Relaxed structures from a DFT study of these cases:
- an O vacancy with added NH near the interface of amorphous SiO2 on amorphous InGaZnO4 (model 2)
- an O vacancy near the interface of amorphous SiO2 on amorphous InGaZnO4 (model 2)

They can include metastable forms and reference structures, such as a clean host or a free molecule. Learned potentials proposed many of the starting structures, and made any amorphous part.

A periodic cell (Ga20HIn20NO149Si35Zn20, charge +2), relaxed in r2SCAN:
246
Lattice="11 0 0 0 11 0 0 0 26.7144" pbc="T T T"
In 8.362 5.773 0.035
In 10.963 9.089 0.077
Zn 9.018 1.215 0.231
O 6.978 1.478 0.184
O 3.523 9.092 0.157
O 7.225 3.968 0.537
Zn 10.755 3.559 0.556
O 6.704 6.905 0.755
Zn 5.858 0.147 0.865
O 6.779 9.482 0.92
O 9.716 10.617 1.038
Ga 2.531 10.558 1.09
Zn 2.643 7.601 1.21
O 9.73 7.92 1.36
Zn 2.395 2.578 1.688
O 3.934 6.285 1.688
O 4.221 0.112 1.756
O 9.582 2.493 1.811
O 1.45 9.212 1.817
O 1.064 4.128 1.95
O 9.057 5.395 2.066
O 1.62 0.897 2.166
Zn 10.692 6.62 2.334
In 8.459 9.3 2.302
Zn 10.565 0.773 2.439
In 7.885 3.481 2.561
In 5.7 6.692 2.587
O 1.459 6.873 2.973
O 3.467 3.343 3.05
In 2.804 5.281 3.152
O 6.616 2.081 3.432
Ga 4.542 10.316 3.406
O 7.418 7.692 3.488
Ga 1.622 8.639 3.626
O 8.88 10.882 3.604
In 0.045 3.625 3.664
O 6.745 5.111 3.665
Ga 8.473 6.054 3.793
O 3.53 8.81 3.758
O 6.312 10.22 3.824
Zn 4.814 2.435 4.012
Zn 1.886 0.874 4.246
O 0.124 1.689 4.27
O 9.166 4.121 4.344
O 4.414 6.27 4.415
O 10.018 6.817 4.431
O 3.83 0.673 4.456
Ga 7.323 0.71 4.476
O 0.884 10.05 4.603
O 1.484 4.662 5.079
Zn 6.827 8.694 5.146
Zn 10.069 0.157 5.154
Ga 5.722 5.183 5.337
Ga 3.693 7.713 5.455
O 1.775 7.822 5.569
O 4.578 3.666 5.677
O 8.601 1.373 5.769
Ga 2.724 3.646 6.104
In 0.233 6.366 6.063
O 5.005 8.978 6.083
O 6.143 0.995 6.193
O 6.575 6.708 6.223
O 8.199 9.59 6.191
O 2.301 1.842 6.282
In 9.071 3.298 6.283
In 4.305 0.044 6.416
O 7.098 4.197 6.419
Ga 1.043 9.5 6.435
O 10.93 10.968 6.935
O 3.919 6.611 7.014
Zn 6.017 2.754 7.131
O 9.567 5.289 7.086
O 2.631 10.023 7.21
Zn 7.805 0.348 7.314
Ga 7.743 5.776 7.339
Ga 0.857 1.459 7.419
O 10.822 8.344 7.443
O 10.691 2.883 7.589
Zn 5.439 7.72 7.594
Ga 8.998 8.817 7.617
O 2.655 4.068 7.905
O 1.023 6.131 8.174
Ga 2.881 5.902 8.316
O 8.191 7.342 8.374
O 4.508 0.642 8.502
O 7.627 1.998 8.5
Zn 0.016 4.514 8.573
Zn 3.357 2.415 8.771
O 5.191 3.243 8.923
O 8.283 10.039 8.87
O 1.734 1.332 9.081
O 7.24 5.151 9.108
In 3.38 9.945 9.137
Ga 0.622 7.87 9.2
O 5.15 8.52 9.316
O 2.512 7.947 9.406
Ga 8.707 2.715 9.849
O 4.048 5.832 9.806
Ga 8.752 6.157 9.834
In 5.936 1.461 9.897
Ga 5.61 4.781 9.877
O 9.619 4.38 10.123
O 0.428 9.617 10.069
Zn 9.717 10.545 10.113
O 10.015 1.469 10.174
O 10.326 7.105 10.244
In 6.977 8.943 10.398
Ga 0.738 1.929 10.502
Ga 3.954 7.491 10.706
O 1.268 3.718 10.802
O 3.858 2.138 10.987
O 3.404 10.501 11.141
O 6.153 10.785 11.107
H 3.536 1.218 11.208
O 7.501 2.288 11.217
O 7.877 7.058 11.195
O 8.682 9.706 11.631
Ga 2.917 3.559 11.72
N 5.687 4.787 11.795
In 1.496 10.031 11.777
Zn 10.767 4.633 11.88
O 5.445 8.039 11.901
O 1.081 1.126 12.127
O 2.826 7.961 12.185
O 4.277 4.771 12.27
In 9.641 7.896 12.261
In 7.527 0.405 12.528
Zn 6.844 3.458 12.685
O 10.845 6.269 12.808
In 6.691 6.456 12.839
In 4.348 9.596 12.864
Zn 1.457 7.088 13.235
O 0.382 8.966 13.341
O 2.239 3.77 13.389
O 10.245 3.49 13.55
O 6.22 1.912 13.562
O 8.013 4.794 13.56
O 9.048 0.717 13.8
O 2.514 10.32 13.811
In 0.809 2.168 13.905
O 8.197 7.59 13.87
O 5.714 10.531 14.093
In 3.564 5.067 14.319
O 5.285 6.327 14.449
Si 1.175 9.808 14.539
Si 9.12 4.137 14.569
Si 5.655 1.016 14.784
O 0.218 0.064 14.945
O 2.259 6.545 15.043
Si 9.561 -0.001 15.122
O 4.164 1.506 15.212
O 9.022 9.512 15.342
O 8.277 3.039 15.418
Si 8.206 8.131 15.398
O 1.684 2.471 15.667
O 9.843 5.031 15.733
O 4.06 8.302 15.7
Si 5.334 7.291 15.779
O 6.64 8.201 15.847
O 1.438 8.898 15.829
O 6.63 1.123 16.081
Si 3.184 2.387 16.143
Si 2.562 7.77 16.103
O 3.923 3.958 16.152
O 9.251 0.834 16.455
Si 8.015 1.872 16.501
O 8.907 7.255 16.533
O 5.12 6.217 16.972
Si 9.412 5.834 17.091
Si 4.68 4.736 17.451
O 3.154 1.919 17.664
O 2.565 7.455 17.661
O 5.937 3.867 17.874
O 8.23 5.073 17.888
O 8.018 2.429 18.008
O 10.573 6.138 18.169
O 0.74 0.76 18.405
Si 7.425 3.831 18.532
O 3.629 4.82 18.639
Si 2.008 1.746 18.796
O 1.397 3.17 19.249
Si 2.575 7.894 19.231
O 9.852 9.759 19.265
O 2.996 9.431 19.466
Si 10.846 0.031 19.57
Si 10.851 6.531 19.732
O 1.119 7.524 19.79
O 2.89 1.058 19.966
O 3.641 7.014 20.043
O 7.406 3.866 20.137
Si 3.796 5.421 20.152
O 9.926 1.123 20.359
O 9.675 7.408 20.441
O 0.132 5.131 20.517
Si 2.554 10.583 20.534
Si 9.279 8.974 20.617
O 0.957 10.482 20.625
Si 1.259 3.968 20.655
O 5.272 5.205 20.682
O 2.664 4.696 21.03
O 7.688 9.036 20.983
Si 6.512 4.455 21.362
Si 9.389 0.582 21.801
O 0.982 2.84 21.776
O 9.815 9.967 21.847
O 7.767 0.534 21.901
O 3.175 10.472 21.992
O 7.34 5.519 22.217
Si 7.228 10.012 22.228
O 5.895 3.267 22.262
O 5.636 9.89 22.317
O 10.03 1.513 22.953
Si 4.391 10.628 23.019
Si 0.449 2.268 23.178
O 4.852 1.131 23.369
O 9.602 4.994 23.378
O 8.833 7.416 23.385
Si 8.25 5.898 23.494
Si 5.301 2.651 23.61
O 7.81 9.729 23.729
O 1.378 1.232 24.034
O 3.952 3.399 24.182
O 0.467 3.501 24.215
O 0.922 6.039 24.274
Si 8.857 8.682 24.394
O 3.898 9.953 24.395
Si 10.765 4.918 24.468
O 6.442 2.82 24.765
O 3.191 7.387 24.825
O 7.516 5.635 24.883
O 10.277 9.229 24.865
Si 2.026 6.408 25.396
Si 3.994 8.689 25.38
O 5.572 8.332 25.472
Si 1.194 1.294 25.651
Si 3.45 3.561 25.705
O 8.16 8.165 25.809
O 2.729 4.99 25.917
O 10.212 4.942 26.021
O 10.775 1.865 26.196
O 2.373 2.388 26.255
O 1.502 10.836 26.276
Si 6.345 2.925 26.377
O 1.266 7.175 26.607
Si 6.734 8.249 26.557
O 4.74 3.211 26.682

A periodic cell (Ga20HIn20NO149Si35Zn20, charge +2), relaxed in r2SCAN:
246
Lattice="11 0 0 0 11 0 0 0 26.7144" pbc="T T T"
In 8.373 5.747 0.051
In 10.993 9.047 0.074
Zn 9.02 1.187 0.233
O 6.988 1.451 0.178
O 3.527 9.046 0.174
O 7.239 3.941 0.547
Zn 10.738 3.53 0.589
O 6.715 6.889 0.75
Zn 5.874 0.142 0.912
O 6.793 9.468 0.91
O 9.734 10.583 1.046
Ga 2.55 10.52 1.105
Zn 2.647 7.569 1.238
O 9.742 7.875 1.344
Zn 2.355 2.544 1.684
O 3.936 6.235 1.672
O 4.23 0.068 1.787
O 9.567 2.434 1.822
O 1.437 9.191 1.824
O 1.033 4.078 1.997
O 9.084 5.347 2.08
O 1.625 0.848 2.19
Zn 10.696 6.575 2.343
In 8.454 9.239 2.293
Zn 10.564 0.735 2.471
In 7.883 3.441 2.58
In 5.705 6.647 2.573
O 1.48 6.849 2.925
O 3.481 3.292 2.997
In 2.808 5.23 3.149
O 6.607 2.023 3.409
Ga 4.575 10.264 3.44
O 7.45 7.642 3.455
O 6.747 5.067 3.627
Ga 1.615 8.602 3.641
O 8.967 10.845 3.559
In 0.023 3.601 3.739
O 3.527 8.769 3.705
Ga 8.483 5.992 3.817
O 6.38 10.197 3.761
Zn 4.807 2.393 4.013
Zn 1.926 0.851 4.289
O 0.155 1.634 4.257
O 9.132 4.066 4.403
O 4.419 6.238 4.391
O 10.053 6.747 4.418
O 3.862 0.613 4.498
Ga 7.34 0.682 4.465
O 0.888 10.025 4.63
O 1.503 4.651 5.042
Zn 6.895 8.661 5.113
Zn 10.082 0.058 5.181
Ga 5.724 5.133 5.306
Ga 3.713 7.699 5.423
O 1.782 7.785 5.529
O 4.559 3.639 5.596
O 8.651 1.315 5.683
O 5.043 8.984 5.944
Ga 2.741 3.658 6.075
In 0.234 6.331 6.099
O 6.634 6.716 6.108
O 8.335 9.562 6.077
O 6.197 0.951 6.237
O 2.352 1.836 6.297
In 9.028 3.248 6.412
O 7.033 4.206 6.39
Ga 1.087 9.469 6.465
In 4.351 10.992 6.477
O 10.993 10.981 6.942
O 3.961 6.676 7.005
O 9.549 5.302 7.111
O 2.689 9.892 7.247
Zn 7.862 0.384 7.327
Zn 6.127 2.697 7.261
Ga 7.735 5.787 7.29
Ga 0.883 1.499 7.428
O 10.858 8.326 7.437
O 10.842 2.999 7.473
Zn 5.556 7.727 7.487
Ga 9.033 8.82 7.577
O 2.778 4.129 7.852
O 7.985 2.272 8.146
O 1.049 6.103 8.164
Ga 2.948 5.964 8.334
O 8.17 7.384 8.34
O 4.4 0.615 8.533
Zn 3.371 2.437 8.6
Zn 10.993 4.52 8.671
O 8.357 10.106 8.782
O 5.272 3.049 8.999
O 7.203 5.191 9.024
O 5.402 8.771 9.018
O 1.719 1.495 9.105
Ga 0.642 7.823 9.216
In 3.502 9.697 9.162
O 2.556 7.745 9.523
Ga 8.58 2.701 9.818
O 4.168 5.778 9.764
Ga 8.7 6.163 9.803
Ga 5.654 4.669 9.868
O 0.512 9.598 10.016
Zn 9.803 10.541 10.036
O 9.938 1.488 10.152
O 9.481 4.375 10.166
O 10.299 7.086 10.211
In 6.999 8.905 10.315
In 5.267 1.268 10.355
Ga 0.654 1.989 10.504
O 1.032 3.816 10.778
O 3.5 10.656 11.023
O 7.315 2.162 11.102
Ga 3.71 7.098 11.098
O 7.864 7.089 11.171
O 3.977 2.774 11.3
O 6.097 10.616 11.293
O 8.711 9.711 11.528
H 4.719 3.343 11.664
Ga 2.597 3.978 11.724
In 1.565 10.139 11.733
N 5.882 4.653 11.756
O 5.313 7.901 11.818
Zn 10.521 4.651 11.939
O 0.96 1.146 12.088
O 3.077 5.698 12.238
O 2.716 8.289 12.226
In 9.642 7.922 12.254
In 7.604 0.358 12.478
Zn 6.931 3.369 12.719
O 10.82 6.298 12.806
In 6.647 6.405 12.778
In 4.386 9.659 12.75
Zn 1.468 7.109 13.193
O 0.332 9.039 13.3
O 6.243 1.821 13.53
O 2.404 3.535 13.479
O 8.072 4.726 13.546
O 10.301 3.447 13.599
O 9.014 0.729 13.823
O 8.148 7.555 13.819
O 2.453 10.487 13.772
In 0.892 2.087 13.934
O 5.629 10.477 14.162
In 3.434 5.104 14.33
O 5.242 6.257 14.416
Si 1.153 9.86 14.483
Si 9.159 4.077 14.603
Si 5.629 0.977 14.789
O 0.172 0.078 14.963
O 2.156 6.569 15.073
Si 9.526 10.979 15.131
O 4.169 1.542 15.22
O 8.971 9.487 15.283
O 8.28 3.001 15.436
Si 8.171 8.095 15.351
Si 5.295 7.252 15.734
O 4.033 8.268 15.653
O 1.646 2.416 15.756
O 9.853 4.995 15.758
O 6.612 8.146 15.806
O 1.45 8.966 15.78
O 6.605 1.111 16.083
Si 2.524 7.806 16.086
Si 3.171 2.388 16.162
O 3.867 3.975 16.165
O 9.199 0.773 16.487
Si 7.988 1.838 16.521
O 8.895 7.23 16.482
O 5.085 6.213 16.958
Si 9.399 5.828 17.09
Si 4.649 4.736 17.445
O 3.189 1.926 17.692
O 2.535 7.519 17.653
O 5.915 3.871 17.857
O 8.215 5.068 17.885
O 7.988 2.42 18.02
O 10.548 6.157 18.174
O 0.755 0.766 18.428
Si 7.397 3.831 18.523
O 3.627 4.827 18.659
Si 2.028 1.754 18.809
Si 2.562 7.915 19.229
O 1.406 3.174 19.264
O 9.868 9.763 19.279
O 2.98 9.45 19.49
Si 10.854 0.043 19.586
Si 10.842 6.535 19.735
O 1.113 7.524 19.798
O 2.896 1.073 19.997
O 3.637 7.034 20.029
O 7.371 3.874 20.13
Si 3.787 5.443 20.162
O 9.916 1.125 20.37
O 0.117 5.131 20.515
O 9.671 7.411 20.454
Si 9.281 8.978 20.623
Si 2.551 10.6 20.56
Si 1.256 3.978 20.663
O 5.253 5.23 20.726
O 0.953 10.509 20.664
O 2.649 4.725 21.044
O 7.688 9.042 20.984
Si 6.496 4.455 21.368
Si 9.387 0.581 21.813
O 0.982 2.854 21.795
O 7.765 0.533 21.925
O 9.809 9.966 21.862
O 3.175 10.478 22.019
O 7.348 5.498 22.231
Si 7.228 10.008 22.235
O 5.886 3.258 22.265
O 5.636 9.877 22.335
O 10.035 1.506 22.966
Si 4.395 10.617 23.04
Si 0.457 2.258 23.188
O 4.867 1.115 23.402
O 9.609 4.969 23.4
O 8.85 7.397 23.394
Si 8.26 5.879 23.502
Si 5.308 2.641 23.617
O 7.813 9.711 23.734
O 1.382 1.213 24.044
O 3.956 3.382 24.195
O 0.473 3.474 24.246
O 0.926 6.014 24.289
Si 8.863 8.668 24.394
O 3.899 9.936 24.416
Si 10.772 4.891 24.49
O 6.456 2.819 24.768
O 3.2 7.361 24.828
O 7.528 5.626 24.896
O 10.284 9.222 24.872
Si 2.038 6.382 25.402
Si 3.999 8.662 25.386
O 5.577 8.308 25.471
Si 1.202 1.271 25.661
Si 3.46 3.538 25.719
O 8.172 8.155 25.81
O 2.734 4.965 25.932
O 10.221 4.915 26.045
O 10.785 1.833 26.221
O 2.378 2.366 26.271
O 1.521 10.814 26.29
Si 6.356 2.905 26.38
O 1.28 7.159 26.61
Si 6.743 8.232 26.551
O 4.752 3.185 26.688

A periodic cell (Ga20HIn20NO149Si35Zn20, charge +2), relaxed in r2SCAN:
246
Lattice="11 0 0 0 11 0 0 0 26.7144" pbc="T T T"
In 10.961 9.015 0.031
O 3.432 9.113 0.006
In 8.383 5.868 0.135
Zn 9.001 1.158 0.236
O 6.969 1.502 0.192
Zn 10.687 3.531 0.615
O 7.196 4.01 0.594
O 6.609 6.953 0.717
Zn 5.843 0.215 0.945
O 6.718 9.511 0.911
O 9.707 10.522 0.988
Ga 2.501 10.516 1.063
Zn 2.672 7.588 1.171
O 9.672 7.757 1.242
Zn 2.326 2.532 1.713
O 3.899 6.257 1.721
O 4.189 0.008 1.779
O 9.535 2.406 1.84
O 1.451 9.14 1.802
O 0.991 4.055 2.032
O 9.041 5.324 2.138
O 1.585 0.827 2.154
In 8.429 9.198 2.217
Zn 10.531 0.683 2.438
Zn 10.654 6.552 2.365
In 7.85 3.425 2.585
In 5.683 6.629 2.594
O 3.482 3.298 2.993
O 1.415 6.802 2.986
In 2.771 5.218 3.178
O 6.571 1.974 3.376
Ga 4.525 10.225 3.439
O 7.422 7.614 3.453
O 8.905 10.752 3.538
Ga 1.629 8.551 3.623
O 6.709 5.039 3.679
O 3.522 8.709 3.748
In 10.989 3.527 3.764
O 6.312 10.151 3.805
Ga 8.443 5.963 3.869
Zn 4.778 2.355 4.02
Zn 1.885 0.761 4.221
O 0.134 1.571 4.287
Ga 7.346 0.62 4.388
O 9.101 4.03 4.434
O 3.816 0.58 4.484
O 4.386 6.195 4.467
O 9.995 6.735 4.48
O 0.902 9.941 4.634
Zn 10.059 0.025 5.144
O 1.479 4.568 5.107
Zn 6.841 8.639 5.111
Ga 5.69 5.076 5.352
Ga 3.69 7.642 5.503
O 4.534 3.575 5.625
O 1.78 7.706 5.598
O 8.576 1.261 5.657
O 4.995 8.935 6.027
Ga 2.725 3.543 6.123
In 0.232 6.253 6.085
O 8.251 9.498 6.141
O 6.64 6.672 6.154
O 6.106 0.917 6.299
O 2.36 1.719 6.343
In 8.962 3.167 6.402
In 4.241 0.009 6.496
O 6.979 4.163 6.491
Ga 1.068 9.389 6.473
O 10.937 10.867 6.941
O 3.964 6.6 7.143
O 9.503 5.239 7.156
Zn 7.789 0.301 7.271
Zn 6.098 2.61 7.331
O 2.655 9.799 7.305
Ga 0.832 1.394 7.397
O 10.824 2.923 7.395
Ga 7.692 5.731 7.364
Zn 5.576 7.683 7.505
O 10.854 8.231 7.498
Ga 9.053 8.773 7.577
O 2.802 3.999 7.915
O 7.999 2.191 8.171
O 1.037 6.008 8.202
Ga 2.917 5.818 8.389
O 8.221 7.344 8.426
O 4.391 0.503 8.611
Zn 10.865 4.452 8.566
Zn 3.31 2.313 8.776
O 8.385 10.068 8.8
O 1.629 1.321 9.069
O 5.357 2.939 9.125
O 7.044 5.281 9.148
O 5.41 8.574 9.133
In 3.556 9.572 9.166
Ga 0.624 7.681 9.253
O 2.572 7.601 9.656
Ga 8.63 2.576 9.827
Ga 8.652 6.116 9.865
Ga 5.64 4.514 10.025
Zn 9.873 10.549 9.989
O 9.429 4.324 10.128
O 3.888 5.386 10.075
O 0.449 9.408 10.104
O 10.042 1.461 10.163
In 7.102 8.922 10.227
O 10.372 6.833 10.341
In 5.146 1.21 10.474
Ga 0.771 1.998 10.51
O 1.078 3.831 10.826
O 3.469 2.441 10.924
O 3.499 10.462 11.07
O 7.472 2.053 11.21
Ga 2.9 4.118 11.23
O 7.87 7.106 11.24
Ga 3.547 7.045 11.274
O 6.1 10.547 11.302
O 8.758 9.711 11.523
Zn 10.733 4.997 11.648
In 1.562 10.048 11.739
N 5.947 4.595 11.95
O 5.179 7.743 11.965
O 0.955 1.054 12.072
In 9.643 7.966 12.312
O 2.719 5.587 12.395
O 2.629 8.228 12.428
In 7.626 0.277 12.482
Zn 7.394 3.363 12.674
O 4.794 4.034 12.739
In 4.421 9.596 12.802
In 6.715 6.426 12.881
O 10.719 6.329 12.981
H 5.158 3.135 13.091
Zn 1.383 7.061 13.406
O 0.299 9.144 13.375
O 6.124 2.079 13.578
O 8.277 4.811 13.602
O 10.483 3.473 13.776
O 2.515 10.533 13.825
O 9.022 0.709 13.86
In 0.833 1.987 13.85
O 8.143 7.693 13.894
O 5.787 10.594 14.061
In 3.59 5.167 14.267
O 2.504 3.139 14.486
O 5.349 6.365 14.53
Si 1.214 9.897 14.516
Si 9.332 4.178 14.689
Si 5.738 1.054 14.791
O 0.268 0.183 15.016
Si 9.586 0.022 15.184
O 2.264 6.534 15.172
O 4.29 1.433 15.438
Si 8.206 8.177 15.442
O 9.109 9.517 15.433
O 8.39 3.13 15.513
O 4.069 8.335 15.738
Si 3.312 2.63 15.82
Si 5.371 7.368 15.834
O 1.478 8.955 15.789
O 10.017 5.074 15.87
O 6.649 8.324 15.899
O 6.764 1.162 16.038
O 4.153 4.054 16.132
Si 2.569 7.817 16.15
O 9.312 0.875 16.504
Si 8.097 1.932 16.549
O 8.841 7.216 16.547
O 2.299 2.243 16.98
O 5.21 6.331 17.07
Si 9.498 5.891 17.181
Si 4.812 4.823 17.477
O 2.539 7.548 17.716
O 6.066 3.97 17.926
O 8.414 5.062 18.044
O 8.056 2.433 18.073
O 10.655 6.323 18.216
O 0.475 0.863 18.257
Si 1.746 1.866 18.466
Si 7.528 3.851 18.629
O 3.684 4.803 18.602
O 1.277 3.221 19.199
O 2.91 1.099 19.303
Si 2.621 7.939 19.294
O 9.87 9.789 19.274
Si 10.778 0.126 19.534
O 3.079 9.465 19.514
Si 10.905 6.616 19.805
O 1.185 7.592 19.923
O 3.695 6.998 20.025
Si 3.816 5.4 20.128
O 7.451 3.845 20.231
O 9.851 1.187 20.343
Si 2.633 10.819 20.291
O 0.132 5.18 20.539
O 9.717 7.468 20.509
O 1.038 10.742 20.494
Si 1.228 3.982 20.636
Si 9.303 9.028 20.64
O 5.273 5.139 20.687
O 2.657 4.675 20.966
O 7.711 9.083 20.97
Si 6.489 4.399 21.425
O 3.33 0.025 21.718
Si 9.359 0.638 21.798
O 0.98 2.847 21.757
O 9.863 10.046 21.83
O 7.74 0.569 21.886
O 5.6 9.922 22.221
Si 7.195 10.048 22.199
O 5.849 3.181 22.271
O 7.246 5.464 22.336
O 9.998 1.572 22.94
Si 4.372 10.706 22.912
Si 0.437 2.288 23.172
O 9.552 4.999 23.432
O 8.737 7.421 23.38
O 4.959 1.059 23.574
Si 8.197 5.896 23.57
Si 5.319 2.625 23.675
O 7.789 9.765 23.686
O 1.341 1.234 24.029
O 3.7 9.824 24.087
O 3.936 3.344 24.198
O 0.448 3.51 24.212
O 0.883 6.026 24.28
Si 8.798 8.694 24.38
Si 10.727 4.909 24.511
O 6.466 2.911 24.795
O 3.196 7.314 24.771
O 10.246 9.182 24.828
O 7.519 5.68 24.991
Si 3.916 8.7 25.234
Si 2.021 6.371 25.374
O 5.518 8.458 25.388
Si 1.149 1.286 25.652
Si 3.43 3.522 25.722
O 8.079 8.25 25.795
O 2.708 4.954 25.91
O 10.195 4.926 26.068
O 10.733 1.862 26.197
O 2.343 2.358 26.264
O 1.444 10.822 26.263
Si 6.346 2.967 26.412
Si 6.639 8.303 26.519
O 1.283 7.159 26.584
O 4.725 3.191 26.692

A periodic cell (Ga20HIn20NO149Si35Zn20, charge +2), relaxed in r2SCAN:
246
Lattice="11 0 0 0 11 0 0 0 26.7144" pbc="T T T"
In 8.357 5.732 0.033
In 0.007 9.057 0.086
Zn 9.017 1.192 0.224
O 6.984 1.443 0.177
O 3.536 9.053 0.182
O 7.236 3.933 0.54
Zn 10.733 3.537 0.597
O 6.711 6.888 0.746
Zn 5.879 0.139 0.931
O 6.809 9.47 0.91
Ga 2.564 10.53 1.121
O 9.742 10.598 1.062
Zn 2.655 7.581 1.248
O 9.762 7.903 1.369
Zn 2.352 2.554 1.687
O 3.939 6.241 1.676
O 4.24 0.065 1.812
O 9.552 2.432 1.802
O 1.449 9.2 1.833
O 1.029 4.08 2.008
O 9.083 5.359 2.062
O 1.636 0.857 2.212
Zn 10.703 6.569 2.337
In 8.452 9.242 2.308
Zn 10.554 0.754 2.478
In 7.886 3.443 2.577
In 5.712 6.651 2.572
O 1.49 6.856 2.917
O 3.498 3.303 2.979
In 2.818 5.238 3.164
O 6.607 2.027 3.41
O 7.457 7.643 3.456
Ga 4.586 10.26 3.47
O 6.753 5.072 3.618
O 8.978 10.863 3.555
Ga 1.618 8.604 3.652
O 3.531 8.766 3.709
In 0.05 3.616 3.773
Ga 8.493 5.994 3.81
O 6.4 10.196 3.758
Zn 4.801 2.388 4.009
O 0.127 1.626 4.231
Zn 1.923 0.868 4.322
O 9.139 4.064 4.385
O 4.428 6.243 4.392
O 10.074 6.731 4.407
O 3.877 0.611 4.52
Ga 7.331 0.694 4.478
O 0.886 10.028 4.636
O 1.531 4.659 5.048
Zn 6.905 8.66 5.126
Zn 10.055 0.003 5.191
Ga 5.73 5.141 5.301
Ga 3.72 7.707 5.429
O 1.788 7.788 5.529
O 4.57 3.633 5.599
O 8.664 1.314 5.69
O 5.048 9.002 5.945
O 8.396 9.549 6.031
Ga 2.754 3.642 6.099
In 0.234 6.334 6.12
O 6.633 6.737 6.102
O 6.215 0.954 6.223
O 2.281 1.837 6.189
In 9.036 3.276 6.405
O 7.046 4.229 6.366
In 4.359 0.018 6.523
Ga 1.102 9.472 6.474
O 10.985 10.983 6.922
O 3.962 6.669 7.002
O 9.544 5.322 7.091
Zn 6.119 2.718 7.213
Zn 7.871 0.42 7.347
Ga 7.74 5.812 7.286
O 2.699 9.901 7.256
Ga 0.869 1.516 7.393
O 10.857 3.037 7.442
O 10.876 8.327 7.44
Zn 5.551 7.725 7.49
Ga 9.051 8.84 7.572
O 2.786 4.107 7.869
O 7.983 2.307 8.12
O 1.056 6.088 8.171
Ga 2.953 5.962 8.341
O 8.195 7.406 8.33
O 4.426 0.643 8.574
Zn 0.034 4.492 8.738
Zn 3.358 2.513 8.841
O 8.353 10.129 8.753
O 5.36 3.087 8.944
O 1.691 1.455 9.043
O 7.186 5.244 9.012
O 5.407 8.781 9.005
Ga 0.65 7.82 9.225
In 3.522 9.729 9.182
O 2.556 7.76 9.529
Ga 8.586 2.685 9.812
O 4.159 5.779 9.767
Ga 8.696 6.168 9.796
Ga 5.658 4.676 9.871
O 0.464 9.574 10.028
Zn 9.781 10.558 10.04
O 9.964 1.491 10.069
O 9.451 4.372 10.16
O 10.313 7.056 10.214
In 6.968 8.919 10.33
In 5.286 1.363 10.436
Ga 0.681 1.965 10.479
O 3.683 2.677 10.812
O 0.989 3.806 10.767
O 7.351 2.104 11.083
Ga 3.688 7.083 11.116
O 3.456 10.603 11.056
O 7.867 7.108 11.16
O 6.05 10.621 11.299
O 8.684 9.723 11.513
Ga 2.65 3.907 11.636
N 5.905 4.705 11.749
In 1.538 10.099 11.733
O 5.298 7.895 11.825
Zn 10.501 4.613 11.942
O 0.894 1.095 12.063
H 4.949 4.63 12.08
O 3.02 5.653 12.222
In 9.636 7.941 12.234
O 2.696 8.252 12.265
In 7.562 0.347 12.494
Zn 6.981 3.374 12.683
O 10.804 6.292 12.768
In 6.687 6.407 12.785
In 4.372 9.649 12.762
Zn 1.456 7.065 13.196
O 0.3 9.029 13.296
O 2.568 3.394 13.396
O 6.176 1.847 13.486
O 8.172 4.724 13.501
O 10.384 3.442 13.623
O 8.986 0.718 13.824
O 8.165 7.567 13.811
O 2.421 10.488 13.779
In 0.959 2.043 13.893
O 5.637 10.485 14.152
In 3.397 5.048 14.311
O 5.227 6.206 14.393
Si 1.125 9.843 14.481
Si 9.215 4.082 14.594
Si 5.616 0.995 14.762
O 0.157 0.066 14.97
O 2.13 6.514 15.076
Si 9.51 10.98 15.132
O 4.151 1.508 15.236
Si 8.159 8.094 15.348
O 8.952 9.489 15.305
O 8.311 3.021 15.424
O 4.008 8.231 15.602
O 1.652 2.471 15.721
Si 5.276 7.22 15.696
O 9.887 5.007 15.762
O 6.587 8.124 15.762
O 1.424 8.921 15.759
O 6.606 1.15 16.045
Si 2.507 7.771 16.066
Si 3.168 2.385 16.159
O 3.876 3.961 16.162
O 9.191 0.78 16.485
Si 7.992 1.858 16.5
O 8.867 7.222 16.482
O 5.075 6.21 16.944
Si 9.404 5.831 17.085
Si 4.65 4.733 17.437
O 2.538 7.513 17.639
O 3.159 1.919 17.686
O 5.92 3.879 17.855
O 8.231 5.062 17.889
O 7.984 2.421 18.007
O 10.546 6.178 18.173
O 0.737 0.77 18.432
Si 7.403 3.83 18.518
O 3.628 4.821 18.654
Si 2.011 1.754 18.813
Si 2.564 7.915 19.213
O 1.396 3.177 19.269
O 9.851 9.769 19.29
O 2.979 9.451 19.474
Si 10.844 0.043 19.592
Si 10.844 6.545 19.734
O 1.118 7.53 19.792
O 2.882 1.072 19.999
O 3.64 7.035 20.013
O 7.371 3.868 20.126
Si 3.79 5.444 20.153
O 9.916 1.128 20.386
O 0.119 5.14 20.515
O 9.677 7.417 20.467
Si 9.28 8.981 20.636
Si 2.546 10.592 20.551
Si 1.255 3.987 20.665
O 5.256 5.236 20.721
O 0.949 10.498 20.658
O 2.652 4.731 21.04
O 7.688 9.041 21.005
Si 6.5 4.46 21.361
Si 9.389 0.583 21.828
O 0.983 2.865 21.802
O 7.767 0.535 21.947
O 9.811 9.968 21.876
O 3.175 10.461 22.008
O 7.363 5.504 22.214
O 5.888 3.272 22.269
Si 7.23 10.009 22.254
O 5.639 9.88 22.356
O 10.041 1.51 22.979
Si 4.386 10.62 23.038
Si 0.463 2.264 23.194
O 4.844 1.126 23.383
O 9.617 4.969 23.4
O 8.865 7.397 23.4
Si 8.267 5.879 23.492
Si 5.301 2.646 23.612
O 7.817 9.707 23.753
O 1.389 1.218 24.05
O 3.954 3.392 24.198
O 0.483 3.48 24.254
O 0.929 6.023 24.298
Si 8.872 8.665 24.404
O 3.892 9.946 24.42
Si 10.778 4.896 24.493
O 6.449 2.804 24.766
O 3.207 7.368 24.838
O 7.52 5.62 24.878
O 10.287 9.229 24.889
Si 2.043 6.39 25.41
Si 4.004 8.672 25.39
O 5.585 8.327 25.472
Si 1.206 1.278 25.666
Si 3.46 3.545 25.723
O 8.182 8.138 25.817
O 2.738 4.973 25.941
O 10.221 4.92 26.046
O 10.787 1.836 26.223
O 2.378 2.375 26.278
O 1.529 10.826 26.307
Si 6.352 2.895 26.377
O 1.287 7.169 26.618
Si 6.75 8.235 26.552
O 4.752 3.184 26.689
